Relaxed structures from a DFT study of Al(N(CH3)3) adsorbed on Rh(111) precovered with 11.9 AlF per nm²

They can include metastable forms and reference structures, such as a clean host or a free molecule. Learned potentials proposed many of the starting structures, and made any amorphous part.

A slab (Al13C3F12H9NRh64), relaxed in rev-vdW-DF2 with the first 32 atoms held:
102
Lattice="10.7803 0 0 -5.3901 9.336 0 0 0 25" pbc="T T F"
Rh 0 1.556 6
Rh 2.695 1.556 6
Rh 5.39 1.556 6
Rh 8.085 1.556 6
Rh -1.347 3.89 6
Rh 1.347 3.89 6
Rh 4.043 3.89 6
Rh 6.738 3.89 6
Rh -2.695 6.224 6
Rh 0 6.224 6
Rh 2.695 6.224 6
Rh 5.39 6.224 6
Rh -4.043 8.558 6
Rh -1.348 8.558 6
Rh 1.348 8.558 6
Rh 4.043 8.558 6
Rh 1.347 0.778 8.2
Rh 4.043 0.778 8.2
Rh 6.738 0.778 8.2
Rh 9.433 0.778 8.2
Rh 0 3.112 8.2
Rh 2.695 3.112 8.2
Rh 5.39 3.112 8.2
Rh 8.085 3.112 8.2
Rh -1.347 5.446 8.2
Rh 1.347 5.446 8.2
Rh 4.043 5.446 8.2
Rh 6.738 5.446 8.2
Rh -2.695 7.78 8.2
Rh 0 7.78 8.2
Rh 2.695 7.78 8.2
Rh 5.39 7.78 8.2
Rh 2.685 9.324 10.337
Rh 2.7 0.012 10.373
Rh 5.375 0.009 10.36
Rh -1.341 2.347 10.362
Rh 1.345 2.335 10.398
Rh 4.038 2.339 10.397
Rh 6.742 2.332 10.377
Rh 0.007 4.671 10.38
Rh 2.7 4.668 10.383
Rh 5.377 4.663 10.377
Rh 8.075 4.677 10.373
Rh -4.035 6.993 10.38
Rh -1.347 6.999 10.391
Rh 1.337 6.992 10.377
Rh 4.042 6.995 10.383
Rh -5.385 9.332 10.354
Rh 1.337 8.568 12.54
Rh -0.037 1.535 12.634
Rh 8.137 1.52 12.556
Rh 5.388 1.558 12.637
Rh -1.355 3.868 12.607
Rh 6.716 3.905 12.638
Rh 5.391 6.227 12.611
Rh 2.674 6.257 12.636
Rh -4.06 8.558 12.552
Rh 4.037 8.573 12.612
Rh 2.681 1.55 12.702
Rh 1.354 3.893 12.671
Rh 4.032 3.927 12.737
Rh -2.701 6.231 12.658
Rh 0 6.223 12.672
Rh -1.364 8.551 12.672
Al 5.433 7.823 14.431
Al 6.862 2.251 14.462
Al 8.052 4.651 14.545
Al 2.607 7.939 14.457
Al 0.098 9.254 14.519
Al 1.244 2.246 14.595
Al 4.047 2.346 14.614
Al 0.007 4.61 14.579
Al 2.666 4.931 14.643
Al -1.326 7.021 14.631
Al -2.886 9.193 14.56
Al 5.39 4.887 14.663
Al 9.41 2.155 14.784
F 4.192 0.833 15.717
F 2.701 3.066 15.73
F 5.332 3.13 15.731
F -2.562 7.852 15.736
F -0.071 7.878 15.714
F 1.554 0.832 15.782
F 1.277 5.21 15.814
F 6.811 5.183 15.806
F 4.015 5.334 15.815
F -1.342 5.512 15.794
F 5.491 7.705 16.101
F 2.57 8.097 16.135
H 7.368 0.93 17.218
N 9.276 1.842 17.23
H 7.347 2.728 17.307
H 4.08 9.07 17.37
H 0.218 0.637 17.523
H 0.189 3.091 17.506
H -1.384 3.944 17.508
C 7.859 1.817 17.642
C 9.936 0.634 17.779
C -0.863 3.032 17.821
H 7.788 1.762 18.745
H 9.832 0.632 18.881
H -0.896 2.97 18.924

A slab (Al13C3F12H9NRh64), relaxed in rev-vdW-DF2 with the first 32 atoms held:
102
Lattice="10.7803 0 0 -5.3901 9.336 0 0 0 25" pbc="T T F"
Rh 0 1.556 6
Rh 2.695 1.556 6
Rh 5.39 1.556 6
Rh 8.085 1.556 6
Rh -1.347 3.89 6
Rh 1.347 3.89 6
Rh 4.043 3.89 6
Rh 6.738 3.89 6
Rh -2.695 6.224 6
Rh 0 6.224 6
Rh 2.695 6.224 6
Rh 5.39 6.224 6
Rh -4.043 8.558 6
Rh -1.348 8.558 6
Rh 1.348 8.558 6
Rh 4.043 8.558 6
Rh 1.347 0.778 8.2
Rh 4.043 0.778 8.2
Rh 6.738 0.778 8.2
Rh 9.433 0.778 8.2
Rh 0 3.112 8.2
Rh 2.695 3.112 8.2
Rh 5.39 3.112 8.2
Rh 8.085 3.112 8.2
Rh -1.347 5.446 8.2
Rh 1.347 5.446 8.2
Rh 4.043 5.446 8.2
Rh 6.738 5.446 8.2
Rh -2.695 7.78 8.2
Rh 0 7.78 8.2
Rh 2.695 7.78 8.2
Rh 5.39 7.78 8.2
Rh 9.42 2.347 10.336
Rh -5.383 9.33 10.335
Rh 2.693 0.005 10.365
Rh 5.392 0.011 10.377
Rh 8.08 0.007 10.373
Rh 1.355 2.338 10.353
Rh 4.035 2.341 10.386
Rh 6.735 2.344 10.394
Rh -0.009 4.66 10.376
Rh 2.694 4.657 10.384
Rh 5.394 4.664 10.408
Rh 8.078 4.672 10.402
Rh -1.358 6.996 10.372
Rh 1.351 7 10.379
Rh 4.051 6.987 10.379
Rh 6.73 6.997 10.392
Rh -0.026 1.56 12.475
Rh 5.382 1.562 12.62
Rh 8.113 1.57 12.615
Rh -0.013 6.237 12.569
Rh 2.692 6.22 12.613
Rh -1.335 8.556 12.562
Rh 4.039 8.558 12.553
Rh 2.703 1.549 12.668
Rh -1.343 3.864 12.7
Rh 1.337 3.908 12.676
Rh 4.025 3.889 12.731
Rh 6.718 3.872 12.705
Rh 5.374 6.228 12.694
Rh -2.705 6.267 12.653
Rh -4.048 8.573 12.667
Rh 1.359 8.571 12.727
Al 10.639 0 14.487
Al 6.774 0.975 14.491
Al 1.256 2.276 14.495
Al -2.696 4.754 14.503
Al -0.098 7.721 14.466
Al 2.878 7.722 14.48
Al -2.507 9.208 14.543
Al 4.164 2.247 14.647
Al 2.655 4.827 14.645
Al -0.036 4.877 14.555
Al 6.662 7.079 14.645
Al 9.35 2.259 14.738
Al 5.339 4.664 14.664
F 2.606 3.078 15.687
F 5.45 7.983 15.745
F 3.788 0.856 15.793
F 5.234 3.189 15.795
F -1.436 5.145 15.784
F 1.258 5.213 15.801
F 3.993 5.325 15.777
F 6.686 5.499 15.819
F -2.886 7.904 15.757
F -0.204 7.613 16.128
F 2.747 7.745 16.149
F 6.584 0.907 16.159
N 9.281 2.353 17.135
H 8.387 0.416 17.245
H 10.18 0.435 17.268
H 0.615 2.483 17.284
H 7.179 2.611 17.306
H -0.243 4.052 17.441
H 8.151 4.121 17.473
C 9.27 0.946 17.609
C -0.278 2.986 17.682
C 8.098 3.052 17.702
H 9.269 0.937 18.715
H -0.271 2.874 18.782
H 8.1 2.939 18.802

A slab (Al13C3F12H9NRh64), relaxed in rev-vdW-DF2 with the first 32 atoms held:
102
Lattice="10.7803 0 0 -5.3901 9.336 0 0 0 25" pbc="T T F"
Rh 0 1.556 6
Rh 2.695 1.556 6
Rh 5.39 1.556 6
Rh 8.085 1.556 6
Rh -1.347 3.89 6
Rh 1.347 3.89 6
Rh 4.043 3.89 6
Rh 6.738 3.89 6
Rh -2.695 6.224 6
Rh 0 6.224 6
Rh 2.695 6.224 6
Rh 5.39 6.224 6
Rh -4.043 8.558 6
Rh -1.348 8.558 6
Rh 1.348 8.558 6
Rh 4.043 8.558 6
Rh 1.347 0.778 8.2
Rh 4.043 0.778 8.2
Rh 6.738 0.778 8.2
Rh 9.433 0.778 8.2
Rh 0 3.112 8.2
Rh 2.695 3.112 8.2
Rh 5.39 3.112 8.2
Rh 8.085 3.112 8.2
Rh -1.347 5.446 8.2
Rh 1.347 5.446 8.2
Rh 4.043 5.446 8.2
Rh 6.738 5.446 8.2
Rh -2.695 7.78 8.2
Rh 0 7.78 8.2
Rh 2.695 7.78 8.2
Rh 5.39 7.78 8.2
Rh 0.002 0 10.35
Rh 8.078 0 10.348
Rh 2.706 0.008 10.365
Rh 5.374 0.008 10.362
Rh -1.35 2.346 10.379
Rh 1.344 2.331 10.397
Rh 4.04 2.336 10.388
Rh 6.736 2.331 10.398
Rh 0.007 4.674 10.377
Rh 2.697 4.663 10.369
Rh 5.382 4.663 10.372
Rh 8.074 4.674 10.378
Rh -4.03 6.991 10.373
Rh -1.349 7.002 10.4
Rh 1.334 6.991 10.371
Rh 4.041 7 10.372
Rh -4.064 8.555 12.533
Rh 1.353 8.555 12.532
Rh -0.041 1.538 12.641
Rh 8.115 1.533 12.646
Rh -1.355 3.877 12.594
Rh 2.678 6.241 12.587
Rh 5.394 6.241 12.59
Rh 4.036 8.58 12.602
Rh 2.673 1.543 12.664
Rh 5.403 1.541 12.667
Rh 1.356 3.89 12.671
Rh 4.037 3.944 12.684
Rh 6.718 3.889 12.669
Rh -2.702 6.226 12.687
Rh 0 6.227 12.7
Rh -1.353 8.55 12.687
Al 2.637 7.845 14.419
Al 5.432 7.845 14.42
Al 4.037 2.392 14.499
Al -2.908 9.182 14.517
Al 0.199 9.184 14.519
Al 1.26 2.243 14.594
Al 6.816 2.246 14.595
Al 0.017 4.623 14.577
Al 8.054 4.628 14.575
Al 2.672 4.939 14.613
Al 5.399 4.938 14.613
Al -1.355 7.016 14.666
Al 9.428 2.239 14.771
F 2.742 2.999 15.724
F 5.329 3 15.724
F 1.58 0.818 15.786
F 6.492 0.819 15.787
F 1.299 5.174 15.812
F 6.772 5.177 15.81
F 4.035 5.275 15.793
F -1.359 5.51 15.834
F -2.579 7.89 15.754
F -0.134 7.893 15.756
F 2.578 7.732 16.091
F 5.486 7.736 16.093
N 9.426 2.074 17.228
H 10.305 0.143 17.296
H 8.526 0.153 17.292
H 0.753 2.235 17.444
H 7.32 2.26 17.438
H -0.129 3.796 17.471
H 8.221 3.81 17.469
C 9.418 0.662 17.672
C -0.158 2.743 17.778
C 8.237 2.757 17.776
H 9.415 0.616 18.777
H -0.185 2.704 18.883
H 8.261 2.717 18.881

A slab (Al12F12Rh64), relaxed in rev-vdW-DF2 with the first 32 atoms held:
88
Lattice="10.7803 0 0 -5.3901 9.336 0 0 0 25" pbc="T T F"
Rh 0 1.556 6
Rh 2.695 1.556 6
Rh 5.39 1.556 6
Rh 8.085 1.556 6
Rh -1.347 3.89 6
Rh 1.347 3.89 6
Rh 4.043 3.89 6
Rh 6.738 3.89 6
Rh -2.695 6.224 6
Rh 0 6.224 6
Rh 2.695 6.224 6
Rh 5.39 6.224 6
Rh -4.043 8.558 6
Rh -1.348 8.558 6
Rh 1.348 8.558 6
Rh 4.043 8.558 6
Rh 1.347 0.778 8.2
Rh 4.043 0.778 8.2
Rh 6.738 0.778 8.2
Rh 9.433 0.778 8.2
Rh 0 3.112 8.2
Rh 2.695 3.112 8.2
Rh 5.39 3.112 8.2
Rh 8.085 3.112 8.2
Rh -1.347 5.446 8.2
Rh 1.347 5.446 8.2
Rh 4.043 5.446 8.2
Rh 6.738 5.446 8.2
Rh -2.695 7.78 8.2
Rh 0 7.78 8.2
Rh 2.695 7.78 8.2
Rh 5.39 7.78 8.2
Rh -1.34 2.36 10.339
Rh 2.683 9.318 10.331
Rh 2.702 0.011 10.376
Rh 5.374 0.013 10.372
Rh 1.353 2.337 10.374
Rh 4.041 2.345 10.398
Rh 6.735 2.333 10.375
Rh -2.694 4.668 10.405
Rh -0.007 4.673 10.391
Rh 2.689 4.662 10.401
Rh 5.389 4.658 10.395
Rh -1.354 7.004 10.389
Rh 1.341 6.989 10.376
Rh 4.047 6.982 10.384
Rh 6.742 6.992 10.39
Rh -5.379 9.33 10.351
Rh -0.05 1.535 12.516
Rh 8.149 1.51 12.474
Rh 1.341 8.574 12.546
Rh 5.399 6.221 12.647
Rh -0.017 6.266 12.635
Rh 2.672 6.264 12.65
Rh -4.048 8.573 12.579
Rh 4.05 8.57 12.592
Rh 2.679 1.568 12.684
Rh 5.401 1.572 12.663
Rh -1.365 3.838 12.695
Rh 1.341 3.916 12.672
Rh 4.03 3.938 12.729
Rh 6.715 3.879 12.695
Rh -2.704 6.242 12.65
Rh -1.367 8.585 12.689
Al 7.14 2.115 14.501
Al 1.092 2.245 14.482
Al -0.012 4.751 14.525
Al 5.437 7.851 14.456
Al 2.645 7.99 14.469
Al 0.15 9.288 14.548
Al 4.045 2.381 14.624
Al 8.023 4.697 14.56
Al -1.383 7.086 14.63
Al -2.889 9.301 14.624
Al 5.36 4.842 14.728
Al 2.641 4.908 14.671
F 1.342 0.937 15.726
F 3.986 0.862 15.707
F 2.619 3.149 15.653
F -2.627 7.89 15.737
F -0.136 7.923 15.725
F 5.175 3.235 15.776
F 1.217 5.245 15.793
F 6.796 5.199 15.82
F 3.966 5.423 15.799
F -1.378 5.473 15.777
F 5.428 7.818 16.121
F 2.534 8.14 16.13
